Relaxed surfaces of TlAgGeTe3 (P4/mcc)

Miller indices refer to the conventional cell with roughly a = 8.6 Å, c = 21.6 Å. A slab's termination, or an adsorbate's site, needn't be the most stable one. Unless it was free, the lattice is the bulk crystal's, which may come from another functional.

A (100) slab (16 Ag, 16 Ge, 48 Te and 16 Tl atoms), relaxed in r2SCAN with the first 48 atoms held:
96
Lattice="8.6473 0 0 0 21.541 0 0 0 30.4273" pbc="T T F"
Te 1.518 3.225 11.503
Te 7.129 7.545 11.503
Te 7.129 13.996 11.503
Te 1.518 18.316 11.503
Te 7.27 0 11.642
Te 1.377 10.77 11.642
Ge 0 1.78 13.042
Tl 4.324 1.846 13.042
Ag 1.46 5.385 13.042
Ag 7.188 5.385 13.042
Tl 4.324 8.924 13.042
Ge 0 8.991 13.042
Ge 0 12.55 13.042
Tl 4.324 12.616 13.042
Ag 1.46 16.156 13.042
Ag 7.188 16.156 13.042
Tl 4.324 19.695 13.042
Ge 0 19.761 13.042
Te 1.377 0 14.441
Te 7.27 10.77 14.441
Te 7.129 3.225 14.58
Te 1.518 7.545 14.58
Te 1.518 13.996 14.58
Te 7.129 18.316 14.58
Te 2.785 3.225 15.847
Te 5.862 7.545 15.847
Te 5.862 13.996 15.847
Te 2.785 18.316 15.847
Ag 4.324 5.385 15.906
Ag 4.324 16.156 15.906
Te 5.723 0 15.988
Te 2.924 10.77 15.988
Ge 4.324 1.78 17.365
Tl 0 1.904 17.365
Tl 0 8.867 17.365
Ge 4.324 8.991 17.365
Ge 4.324 12.55 17.365
Tl 0 12.674 17.365
Tl 0 19.637 17.365
Ge 4.324 19.761 17.365
Te 2.924 0 18.742
Te 5.723 10.77 18.742
Ag 4.324 5.385 18.825
Ag 4.324 16.156 18.825
Te 5.862 3.225 18.883
Te 2.785 7.545 18.883
Te 2.785 13.996 18.883
Te 5.862 18.316 18.883
Te 2.926 3.156 7.189
Te 5.721 7.614 7.189
Te 5.721 13.927 7.189
Te 2.926 18.385 7.189
Te 5.805 0 7.458
Te 2.842 10.77 7.458
Ag 4.324 5.385 7.588
Ag 4.324 16.156 7.588
Ge 4.384 1.782 8.767
Tl 0.166 1.955 8.765
Tl 8.482 8.815 8.765
Ge 4.263 8.988 8.767
Ge 4.263 12.553 8.767
Tl 8.482 12.726 8.765
Tl 0.166 19.586 8.765
Ge 4.384 19.759 8.767
Te 2.963 0 10.153
Te 5.684 10.77 10.153
Te 5.918 3.246 10.289
Te 2.729 7.525 10.289
Te 2.729 14.016 10.289
Te 5.918 18.295 10.289
Ag 4.324 5.385 10.449
Ag 4.324 16.156 10.449
Te 1.635 3.221 20.116
Te 7.012 7.549 20.116
Te 7.012 13.992 20.116
Te 1.635 18.32 20.116
Te 7.363 0 20.203
Te 1.285 10.77 20.203
Ag 7.206 5.237 21.431
Ag 1.441 5.533 21.431
Ag 1.441 16.008 21.431
Ag 7.206 16.304 21.431
Ge 0.082 1.781 21.642
Tl 4.487 1.84 21.578
Tl 4.16 8.931 21.578
Ge 8.565 8.989 21.642
Tl 4.16 12.61 21.578
Ge 8.565 12.552 21.642
Tl 4.487 19.701 21.578
Ge 0.082 19.76 21.642
Te 1.387 0 23.062
Te 7.23 3.207 23.143
Te 1.418 7.564 23.143
Te 7.261 10.77 23.062
Te 1.418 13.977 23.143
Te 7.23 18.334 23.143

A (101) slab (16 Ag, 16 Ge, 48 Te and 16 Tl atoms), relaxed in r2SCAN with the first 48 atoms held:
96
Lattice="8.6473 0 0 0 23.2118 0 0 0 30.902" pbc="T T F"
Te 2.785 3.215 11.646
Te 7.129 14.814 11.665
Ge 4.324 8.426 12.102
Tl 0 8.54 12.148
Ag 4.324 12.315 12.09
Ge 0 20.031 12.102
Tl 4.324 20.093 12.126
Te 5.723 6.261 12.716
Te 1.377 17.858 12.737
Te 7.129 2.743 12.822
Te 2.785 14.342 12.841
Ag 1.46 0.165 13.445
Ag 7.188 0.165 13.445
Te 2.785 9.201 14.049
Te 7.129 20.799 14.068
Te 1.377 5.684 14.152
Te 5.723 17.282 14.173
Tl 0 15.002 14.742
Tl 4.324 3.45 14.763
Ge 0 3.511 14.788
Ag 4.324 11.228 14.799
Ge 4.324 15.117 14.788
Te 7.129 8.729 15.225
Te 2.785 20.327 15.244
Te 1.518 1.597 15.677
Te 5.862 13.211 15.658
Ge 0 6.815 16.114
Tl 4.324 6.876 16.139
Ge 4.324 18.421 16.114
Ag 4.324 22.31 16.103
Tl 0 18.535 16.16
Te 7.27 4.642 16.75
Te 2.924 16.256 16.729
Te 1.518 12.738 16.834
Te 5.862 1.125 16.853
Ag 1.46 10.161 17.457
Ag 7.188 10.161 17.457
Te 1.518 7.583 18.08
Te 5.862 19.196 18.061
Te 2.924 4.065 18.185
Te 7.27 15.68 18.164
Tl 0 1.786 18.754
Ge 4.324 1.9 18.8
Tl 4.324 13.445 18.776
Ge 0 13.506 18.8
Ag 4.324 21.223 18.812
Te 1.518 18.724 19.237
Te 5.862 7.111 19.256
Te 3.004 0.248 7.223
Te 7.273 11.867 7.257
Tl 4.924 9.48 8.122
Tl 0.595 21.122 8.102
Te 7.795 7.789 8.339
Te 3.41 19.388 8.37
Ag 4.281 2.236 8.463
Ge 8.548 10.136 8.537
Ge 4.147 21.738 8.608
Te 5.738 4.445 8.772
Te 1.456 15.916 8.824
Ag 7.456 13.355 9.458
Ag 1.663 13.469 9.871
Te 1.763 10.809 10.115
Te 7.287 18.897 10.142
Te 2.892 7.283 10.206
Te 6.009 22.453 10.189
Tl 8.462 5.077 10.65
Tl 4.19 16.693 10.748
Ge 4.309 5.135 10.776
Ge 0.001 16.724 10.778
Ag 4.645 1.333 11.17
Te 5.832 10.338 11.194
Te 1.492 21.961 11.215
Ag 4.003 8.993 19.732
Te 7.156 11.577 19.687
Te 2.816 23.2 19.708
Ge 4.338 5.191 20.126
Ge -0.001 16.814 20.124
Tl 4.457 16.845 20.154
Tl 0.186 5.249 20.252
Te 5.756 3.043 20.696
Te 2.638 11.085 20.713
Te 1.36 14.641 20.76
Te 6.884 22.729 20.787
Ag 6.985 20.069 21.031
Ag 1.192 20.183 21.444
Te 2.909 5.881 22.13
Te 7.191 17.622 22.078
Ge 4.5 11.799 22.294
Ge 0.099 0.19 22.365
Ag 4.366 8.091 22.439
Te 5.237 14.15 22.532
Te 0.852 2.537 22.563
Tl 3.724 0.846 22.78
Tl 8.052 12.416 22.8
Te 1.374 21.67 23.645
Te 5.644 10.078 23.679

A (100) slab (16 Ag, 16 Ge, 48 Te and 16 Tl atoms), relaxed in r2SCAN with the first 54 atoms held:
96
Lattice="8.6473 0 0 0 21.541 0 0 0 31.6946" pbc="T T F"
Te 1.518 3.225 11.503
Te 7.129 7.545 11.503
Te 7.129 13.996 11.503
Te 1.518 18.316 11.503
Te 7.27 0 11.642
Te 1.377 10.77 11.642
Ge 0 1.78 13.042
Tl 4.324 1.846 13.042
Ag 1.46 5.385 13.042
Ag 7.188 5.385 13.042
Tl 4.324 8.924 13.042
Ge 0 8.991 13.042
Ge 0 12.55 13.042
Tl 4.324 12.616 13.042
Ag 1.46 16.156 13.042
Ag 7.188 16.156 13.042
Tl 4.324 19.695 13.042
Ge 0 19.761 13.042
Te 1.377 0 14.441
Te 7.27 10.77 14.441
Te 7.129 3.225 14.58
Te 1.518 7.545 14.58
Te 1.518 13.996 14.58
Te 7.129 18.316 14.58
Te 2.785 3.225 15.847
Te 5.862 7.545 15.847
Te 5.862 13.996 15.847
Te 2.785 18.316 15.847
Ag 4.324 5.385 15.906
Ag 4.324 16.156 15.906
Te 5.723 0 15.988
Te 2.924 10.77 15.988
Ge 4.324 1.78 17.365
Tl 0 1.904 17.365
Tl 0 8.867 17.365
Ge 4.324 8.991 17.365
Ge 4.324 12.55 17.365
Tl 0 12.674 17.365
Tl 0 19.637 17.365
Ge 4.324 19.761 17.365
Te 2.924 0 18.742
Te 5.723 10.77 18.742
Ag 4.324 5.385 18.825
Ag 4.324 16.156 18.825
Te 5.862 3.225 18.883
Te 2.785 7.545 18.883
Te 2.785 13.996 18.883
Te 5.862 18.316 18.883
Te 1.518 3.225 20.151
Te 7.129 7.545 20.151
Te 7.129 13.996 20.151
Te 1.518 18.316 20.151
Te 7.27 0 20.289
Te 1.377 10.77 20.289
Te 2.984 3.095 7.197
Te 5.664 13.865 7.197
Te 2.917 10.685 7.472
Te 5.73 21.456 7.472
Ge 4.626 8.797 8.523
Ge 4.021 19.568 8.523
Tl 0.344 1.826 8.722
Tl 8.303 12.596 8.722
Ge 4.406 1.701 8.835
Ge 4.241 12.471 8.835
Ag 2.818 5.13 8.875
Tl 0.273 9.016 8.925
Ag 5.829 15.901 8.875
Tl 8.375 19.786 8.925
Te 5.671 10.719 10.198
Te 2.977 21.489 10.198
Te 6.037 3.152 10.3
Te 2.928 7.41 10.279
Te 2.61 13.923 10.3
Te 5.72 18.18 10.279
Ag 4.831 5.497 10.869
Ag 3.817 16.268 10.869
Tl 4.472 1.943 21.6
Tl 4.175 12.713 21.6
Ge 0.031 1.774 21.68
Tl 4.599 8.793 21.662
Ge 8.572 9.073 21.678
Ge 8.617 12.544 21.68
Tl 4.049 19.563 21.662
Ge 0.076 19.844 21.678
Ag 0.811 5.169 21.938
Ag 7.836 15.939 21.938
Ag 6.691 5.73 22.194
Ag 1.956 16.501 22.194
Te 1.386 0.009 23.146
Te 7.261 10.78 23.146
Te 7.253 3.281 23.219
Te 1.394 14.052 23.219
Te 0.929 7.423 23.511
Te 7.718 18.193 23.511
Te 7.033 7.354 24.51
Te 1.614 18.125 24.51

A (210) slab (24 Ag, 24 Ge, 72 Te and 24 Tl atoms), relaxed in r2SCAN with the first 58 atoms held:
144
Lattice="19.3359 0 0 0 21.541 0 0 0 28.1685" pbc="T T F"
Ag 4.495 5.385 11.832
Ag 10.949 5.385 11.807
Te 7.658 10.77 11.815
Ag 4.495 16.156 11.832
Ag 10.949 16.156 11.807
Te 7.846 3.225 11.876
Te 7.846 18.316 11.876
Te 9.547 7.545 12.443
Te 9.547 13.996 12.443
Te 9.734 0 12.507
Te 5.195 0 13.047
Te 18.072 7.545 12.992
Te 18.072 13.996 12.992
Tl 1.934 1.846 13.113
Ge 11.602 1.78 13.113
Tl 1.934 8.924 13.113
Ge 11.602 8.991 13.113
Tl 1.934 12.616 13.113
Ge 11.602 12.55 13.113
Tl 1.934 19.695 13.113
Ge 11.602 19.761 13.113
Te 18.008 0 13.179
Te 5.131 7.545 13.234
Te 5.131 13.996 13.234
Te 13.469 0 13.719
Te 13.656 7.545 13.783
Te 13.656 13.996 13.783
Te 15.357 3.225 14.349
Te 15.357 18.316 14.349
Ag 12.254 5.385 14.418
Ag 18.708 5.385 14.394
Te 15.545 10.77 14.41
Ag 12.254 16.156 14.418
Ag 18.708 16.156 14.394
Te 4.564 3.225 14.934
Te 4.564 18.316 14.934
Ge 17.402 1.78 15.046
Tl 7.734 1.904 15.046
Tl 7.734 8.867 15.046
Ge 17.402 8.991 15.046
Te 10.965 10.77 14.971
Ge 17.402 12.55 15.046
Tl 7.734 12.674 15.046
Tl 7.734 19.637 15.046
Ge 17.402 19.761 15.046
Te 4.503 10.77 15.122
Te 10.905 3.225 15.159
Te 10.905 18.316 15.159
Te 0.112 3.225 15.744
Ag 3.214 5.385 15.675
Ag 16.097 5.385 15.699
Te 19.26 10.77 15.683
Ag 3.214 16.156 15.675
Ag 16.097 16.156 15.699
Te 0.112 18.316 15.744
Te 1.812 7.545 16.31
Te 1.812 13.996 16.31
Te 1.999 0 16.374
Te 0.491 3.143 7.21
Te 0.491 18.398 7.21
Tl 3.507 1.916 7.541
Te 0.801 10.77 7.5
Tl 3.507 19.625 7.541
Tl 3.97 8.822 7.668
Tl 3.97 12.719 7.668
Ag 18.832 5.402 8.237
Ag 18.832 16.138 8.237
Te 17.38 7.623 8.474
Te 17.38 13.918 8.474
Te 17.383 0 8.739
Te 6.586 7.611 9.167
Te 6.586 13.93 9.167
Te 6.328 0 9.306
Ge 19.234 1.777 9.292
Ge 0.032 8.989 9.285
Ge 0.032 12.552 9.285
Ge 19.234 19.764 9.292
Te 1.814 0 9.882
Te 2.101 7.517 9.935
Te 2.101 14.024 9.935
Te 3.768 3.227 10.455
Te 3.958 10.77 10.535
Te 3.768 18.314 10.455
Ag 0.952 5.231 10.692
Ag 7.133 5.503 10.71
Ag 7.133 16.038 10.71
Ag 0.952 16.31 10.692
Te 12.254 3.19 11.069
Te 12.254 18.351 11.069
Ge 5.828 1.78 11.188
Tl 15.63 8.815 11.182
Ge 5.849 8.993 11.198
Te 18.738 10.77 11.165
Ge 5.849 12.548 11.198
Tl 15.63 12.726 11.182
Ge 5.828 19.761 11.188
Tl 15.393 1.975 11.305
Te 18.613 3.256 11.334
Te 12.252 10.77 11.287
Te 18.613 18.285 11.334
Tl 15.393 19.566 11.305
Te 10.421 7.521 16.819
Tl 13.62 8.892 16.824
Tl 13.62 12.649 16.824
Te 10.421 14.02 16.819
Te 16.834 0 16.899
Tl 13.384 1.859 16.907
Tl 13.384 19.682 16.907
Te 10.229 0 16.987
Ge 3.833 1.771 16.955
Ge 3.841 8.987 16.964
Ge 3.841 12.554 16.964
Ge 3.833 19.77 16.955
Te 16.755 7.551 17.08
Te 16.755 13.99 17.08
Te 5.749 0 17.548
Te 5.91 7.533 17.684
Te 5.91 14.008 17.684
Ag 10.941 5.218 18.052
Ag 10.941 16.323 18.052
Ag 4.688 5.212 18.17
Te 7.889 10.77 18.204
Ag 4.688 16.329 18.17
Te 7.607 3.262 18.262
Te 7.607 18.279 18.262
Te 3.253 10.77 18.816
Ge 9.681 1.778 18.894
Ge 9.775 8.988 18.868
Ge 9.775 12.553 18.868
Ge 9.681 19.763 18.894
Te 3.195 3.177 19.01
Te 3.195 18.364 19.01
Ag 8.378 5.561 19.379
Ag 8.378 15.98 19.379
Te 11.582 10.77 19.536
Te 11.685 3.194 19.604
Te 11.685 18.347 19.604
Tl 5.786 1.851 20.495
Tl 5.786 19.69 20.495
Tl 6.067 8.933 20.557
Tl 6.067 12.608 20.557
Te 9.068 0 20.734
Te 9.062 7.621 20.917
Te 9.062 13.92 20.917

A (110) slab (16 Ag, 16 Ge, 48 Te and 16 Tl atoms), relaxed in r2SCAN with the first 28 atoms held:
96
Lattice="12.2291 0 0 0 21.541 0 0 0 26.6291" pbc="T T F"
Ag 2.025 5.385 11.289
Ag 10.204 5.385 11.289
Ag 2.025 16.156 11.289
Ag 10.204 16.156 11.289
Te 9.156 0 12.221
Te 3.073 10.77 12.221
Te 3.072 3.225 12.418
Te 9.157 7.545 12.418
Te 9.157 13.996 12.418
Te 3.072 18.316 12.418
Tl 0 1.846 13.315
Tl 6.115 1.904 13.315
Tl 0 8.924 13.315
Tl 6.115 8.867 13.315
Tl 0 12.616 13.315
Tl 6.115 12.674 13.315
Tl 6.115 19.637 13.315
Tl 0 19.695 13.315
Te 9.157 3.225 14.211
Te 3.072 7.545 14.211
Te 3.072 13.996 14.211
Te 9.157 18.316 14.211
Te 3.073 0 14.408
Te 9.156 10.77 14.408
Ag 2.025 5.385 15.34
Ag 10.204 5.385 15.34
Ag 2.025 16.156 15.34
Ag 10.204 16.156 15.34
Tl 0.266 2.035 7.546
Tl 0.266 19.506 7.546
Te 3.245 3.209 8.148
Te 3.245 18.332 8.148
Te 9.294 0 8.325
Te 9.353 7.347 8.356
Te 3.027 10.77 8.356
Te 9.353 14.194 8.356
Ag 4.291 5.279 9.497
Ag 4.291 16.262 9.497
Ag 7.811 5.595 9.627
Ag 7.811 15.946 9.627
Te 1.22 0 10.233
Te 7.236 10.77 10.238
Te 5.174 0 10.284
Ge 3.22 1.768 10.262
Ge 9.169 1.782 10.264
Te 6.976 3.152 10.313
Te 11.355 3.193 10.319
Te 0.91 7.561 10.269
Te 5.274 7.601 10.35
Ge 3.071 8.987 10.257
Ge 9.219 9.028 10.254
Te 11.187 10.77 10.266
Ge 9.219 12.513 10.254
Ge 3.071 12.554 10.257
Te 5.274 13.94 10.35
Te 0.91 13.98 10.269
Te 11.355 18.348 10.319
Te 6.976 18.389 10.313
Ge 3.22 19.773 10.262
Ge 9.169 19.759 10.264
Te 7.3 0 16.324
Te 11.248 0 16.445
Ge 3.061 1.775 16.387
Ge 9.305 1.766 16.362
Ge 3.078 8.969 16.367
Ge 9.191 8.997 16.381
Te 1.099 10.77 16.448
Te 5.051 10.77 16.378
Ge 9.191 12.544 16.381
Ge 3.078 12.572 16.367
Ge 3.061 19.765 16.387
Ge 9.305 19.775 16.362
Te 0.961 3.27 16.548
Te 5.23 3.263 16.458
Te 7.031 7.512 16.499
Te 11.334 7.515 16.484
Te 7.031 14.029 16.499
Te 11.334 14.026 16.484
Te 0.961 18.271 16.548
Te 5.23 18.278 16.458
Ag 8.051 5.174 17.282
Ag 8.051 16.367 17.282
Ag 4.004 5.433 17.384
Ag 4.004 16.107 17.384
Te 3.089 0 18.334
Te 9.243 10.77 18.406
Te 9.243 3.157 18.532
Te 9.243 18.384 18.532
Te 3.12 7.645 18.604
Te 3.12 13.896 18.604
Tl 6.298 1.81 19.095
Tl 6.298 19.731 19.095
Tl 0.062 8.874 19.171
Tl 6.115 8.949 19.166
Tl 6.115 12.591 19.166
Tl 0.062 12.667 19.171
